Relaxed structures from a DFT study of the etch step (*O)SiF3 + COF2(g) → *OCOF + SiF4(g) (COF2 breaking the last Si-O back bond; once the site has reacted with 1 HF) on amorphous SiO2 with 4.1 F per nm²

They can include metastable forms, forms that only their symmetry keeps from distorting, and reference structures, such as a clean host or a free molecule. Many lattices were held, and may come from another functional. Learned potentials proposed many of the starting structures, and made any amorphous part.

A slab (1 C, 5 F, 7 H, 55 O and 28 Si atoms), relaxed in r2SCAN+rVV10 with the first 34 atoms held:
96
Lattice="12.0481 0 0 -0.1842 12.0409 0 0 0 25" pbc="T T F"
H 6.495 8.504 6
H 1.397 2.37 6.221
H 5.891 4.253 6.189
H 11.44 11.547 6.235
O 0.269 11.591 6.618
O 0.771 2.226 6.933
O 8.161 3.645 7.092
H 10.633 4.226 7.212
Si 6.606 3.958 7.436
Si 6.571 8.685 7.449
Si 0.771 0.764 7.654
O 7.192 10.182 7.744
H 2.94 4.14 7.884
Si 9.444 3.98 8.027
O 5.941 2.668 8.148
O 7.549 7.546 8.092
O 5.076 8.57 8.086
O 2.237 0.405 8.21
O 6.488 5.182 8.481
O 9.145 0.083 8.704
O 11.695 0.874 8.784
O 9.067 5.368 8.81
O 3.884 10.753 8.875
O 9.703 2.679 8.951
Si 7.654 6.183 8.968
Si 7.948 10.878 9.001
Si 3.326 0.06 9.347
Si 10.2 1.178 9.301
Si 4.285 9.267 9.312
O 8.806 9.659 9.647
O 2.968 8.441 9.835
O 6.863 11.426 10.101
O 5.329 9.28 10.562
O 2.308 11.819 10.685
Si 3.019 4.3 9.329
O 2.996 5.893 9.479
O 4.468 1.167 9.66
Si 5.358 2.517 9.657
O 4.393 3.758 9.99
O 1.822 3.575 10.148
O 7.261 6.443 10.507
Si 2.832 7.029 10.584
O 6.54 2.619 10.777
O 10.353 1.091 10.903
Si 9.173 9.455 11.228
O 1.377 6.801 11.282
O 11.743 3.29 11.521
O 10.652 9.983 11.546
O 4.105 7.044 11.602
O 9.063 3.192 11.702
Si 1.309 3.312 11.663
O 8.993 7.923 11.668
Si 7.108 11.496 11.71
Si 10.47 2.379 11.889
Si 7.638 2.453 11.947
Si 4.98 8.393 11.924
Si 7.665 7.044 11.951
Si 1.985 0.276 12.134
O 7.961 0.877 12.071
O 8.134 10.335 12.099
O 1.942 1.913 12.222
O 0.306 11.788 12.35
O 6.403 7.918 12.521
O 1.698 4.584 12.63
Si 1.164 6.125 12.748
O 5.848 11.389 12.729
Si 11.39 10.596 12.843
O 4.036 9.273 12.897
O 8.096 5.922 13.024
O 2.734 11.607 13.257
O 10.717 1.886 13.398
O 7.172 2.905 13.445
H 7.464 5.29 13.38
O 11.709 6.105 13.416
O 0.221 9.371 13.432
O 1.935 7.195 13.713
O 10.352 11.305 13.887
Si 3.379 10.295 13.969
Si 1.167 8.481 14.395
O 9.381 8.465 14.438
Si 5.898 11.458 14.37
Si 10.272 0.758 14.459
Si 7.395 1.995 14.79
O 6.184 0.938 14.886
O 8.752 1.124 14.86
O 2.318 9.49 14.901
F 7.129 10.629 14.885
O 4.548 10.819 14.945
Si 11.458 6.405 15.002
C 9.091 7.506 15.079
O 9.86 6.473 15.396
O 0.176 7.757 15.474
F 7.896 7.332 15.622
F 11.154 0.925 15.75
F 11.966 5.175 15.833
F 7.336 2.994 15.995

A slab (1 C, 5 F, 7 H, 55 O and 28 Si atoms), relaxed in r2SCAN+rVV10 with the first 34 atoms held:
96
Lattice="12.0481 0 0 -0.1842 12.0409 0 0 0 25" pbc="T T F"
H 6.495 8.504 6
H 1.397 2.37 6.221
H 5.891 4.253 6.189
H 11.44 11.547 6.236
O 0.269 11.59 6.618
O 0.771 2.226 6.933
O 8.161 3.645 7.092
H 10.634 4.226 7.212
Si 6.606 3.958 7.436
Si 6.571 8.685 7.449
Si 0.771 0.764 7.654
O 7.192 10.182 7.744
H 2.94 4.14 7.884
Si 9.444 3.98 8.027
O 5.941 2.668 8.148
O 7.549 7.546 8.092
O 5.076 8.57 8.086
O 2.237 0.405 8.21
O 6.488 5.182 8.481
O 9.145 0.083 8.704
O 11.695 0.874 8.784
O 9.067 5.368 8.81
O 3.884 10.753 8.875
O 9.703 2.679 8.951
Si 7.654 6.183 8.968
Si 7.948 10.878 9
Si 3.326 0.06 9.346
Si 10.2 1.178 9.301
Si 4.285 9.267 9.312
O 8.806 9.659 9.647
O 2.968 8.441 9.835
O 6.863 11.426 10.101
O 5.329 9.28 10.562
O 2.308 11.819 10.685
Si 3.011 4.292 9.33
O 2.992 5.887 9.474
O 4.472 1.164 9.661
Si 5.36 2.517 9.664
O 4.383 3.749 9.991
O 1.805 3.571 10.143
O 7.293 6.479 10.5
Si 2.842 7.025 10.579
O 6.538 2.621 10.791
O 10.343 1.116 10.904
Si 9.173 9.467 11.226
O 1.389 6.8 11.284
O 10.652 10.01 11.518
O 11.732 3.299 11.554
O 4.12 7.033 11.589
Si 1.305 3.308 11.665
O 9.002 7.951 11.736
Si 7.105 11.498 11.71
O 9.042 3.211 11.781
Si 10.46 2.38 11.92
Si 4.985 8.385 11.923
Si 7.608 2.44 11.992
Si 7.665 7.05 11.963
Si 1.996 0.277 12.137
O 7.975 0.871 12.052
O 8.135 10.341 12.101
O 1.944 1.911 12.218
O 0.316 11.789 12.358
O 6.411 7.924 12.532
O 1.723 4.576 12.621
H 8.537 5.137 12.728
Si 1.181 6.11 12.742
O 5.847 11.384 12.729
Si 11.394 10.6 12.825
O 4.019 9.257 12.882
O 7.959 5.861 13.005
O 2.746 11.606 13.255
O 10.727 1.836 13.403
O 11.721 6.068 13.4
O 0.192 9.343 13.395
O 7.117 2.822 13.488
O 1.927 7.184 13.721
O 10.348 11.267 13.888
Si 3.372 10.279 13.96
Si 1.142 8.473 14.376
Si 5.902 11.407 14.374
Si 10.267 0.726 14.472
Si 7.384 1.948 14.841
F 7.131 10.543 14.845
O 6.194 0.859 14.938
O 8.748 1.077 14.873
O 9.449 4.285 14.882
O 2.284 9.492 14.879
O 4.55 10.761 14.941
Si 11.505 6.349 14.996
C 9.148 5.346 15.339
O 9.905 6.438 15.385
O 0.122 7.762 15.437
F 11.159 0.87 15.759
F 0.098 5.184 15.829
F 7.993 5.599 15.91
F 7.273 2.874 16.094

A slab (1 C, 5 F, 7 H, 55 O and 28 Si atoms), relaxed in r2SCAN+rVV10 with the first 34 atoms held:
96
Lattice="12.0481 0 0 -0.1842 12.0409 0 0 0 25" pbc="T T F"
H 6.495 8.504 6
H 1.397 2.37 6.221
H 5.891 4.253 6.189
H 11.44 11.547 6.235
O 0.269 11.591 6.618
O 0.771 2.226 6.933
O 8.161 3.645 7.092
H 10.633 4.226 7.212
Si 6.606 3.958 7.436
Si 6.571 8.685 7.449
Si 0.771 0.764 7.654
O 7.192 10.182 7.744
H 2.94 4.14 7.884
Si 9.444 3.98 8.027
O 5.941 2.668 8.148
O 7.549 7.546 8.092
O 5.076 8.57 8.086
O 2.237 0.405 8.21
O 6.488 5.182 8.481
O 9.145 0.083 8.704
O 11.695 0.874 8.784
O 9.067 5.368 8.81
O 3.884 10.753 8.875
O 9.703 2.679 8.951
Si 7.654 6.183 8.968
Si 7.948 10.878 9.001
Si 3.326 0.06 9.347
Si 10.2 1.178 9.301
Si 4.285 9.267 9.312
O 8.806 9.659 9.647
O 2.968 8.441 9.835
O 6.863 11.426 10.101
O 5.329 9.28 10.562
O 2.308 11.819 10.685
Si 3.016 4.297 9.331
O 2.997 5.891 9.479
O 4.469 1.166 9.663
Si 5.363 2.518 9.664
O 4.386 3.752 9.99
O 1.813 3.582 10.154
O 7.276 6.494 10.493
Si 2.845 7.028 10.584
O 6.537 2.628 10.79
O 10.36 1.09 10.902
Si 9.161 9.443 11.229
O 1.396 6.803 11.295
O 11.737 3.287 11.548
O 10.655 9.956 11.519
O 4.115 7.045 11.602
O 9.064 3.19 11.741
Si 1.304 3.311 11.668
Si 7.114 11.507 11.708
O 8.967 7.935 11.76
Si 10.464 2.366 11.902
Si 4.971 8.406 11.926
O 7.972 0.883 12.047
Si 7.628 2.463 11.975
Si 7.618 7.038 11.971
Si 1.992 0.279 12.134
O 8.151 10.354 12.1
O 1.939 1.912 12.223
O 0.315 11.772 12.34
O 6.395 7.975 12.538
O 1.701 4.576 12.643
O 5.862 11.39 12.741
Si 1.184 6.119 12.754
Si 11.406 10.572 12.805
O 7.817 5.777 12.937
O 3.996 9.283 12.872
O 2.736 11.625 13.269
O 10.728 1.833 13.398
O 11.715 6.114 13.384
O 0.222 9.329 13.386
O 7.152 2.824 13.484
O 1.947 7.177 13.738
H 7.589 5.912 13.872
O 10.363 11.239 13.872
Si 3.371 10.299 13.964
Si 10.285 0.698 14.449
Si 1.173 8.474 14.382
Si 5.912 11.414 14.382
Si 7.413 1.933 14.818
O 9.707 6.903 14.848
O 8.767 1.045 14.86
Si 11.309 6.526 14.901
O 2.298 9.502 14.895
F 7.134 10.545 14.866
O 4.554 10.777 14.944
O 6.213 0.867 14.961
O 0.139 7.775 15.443
O 7.634 6.624 15.629
F 11.178 0.846 15.735
C 8.791 6.842 15.795
F 11.453 5.301 15.869
F 7.405 2.924 16.032
F 9.312 7.072 17
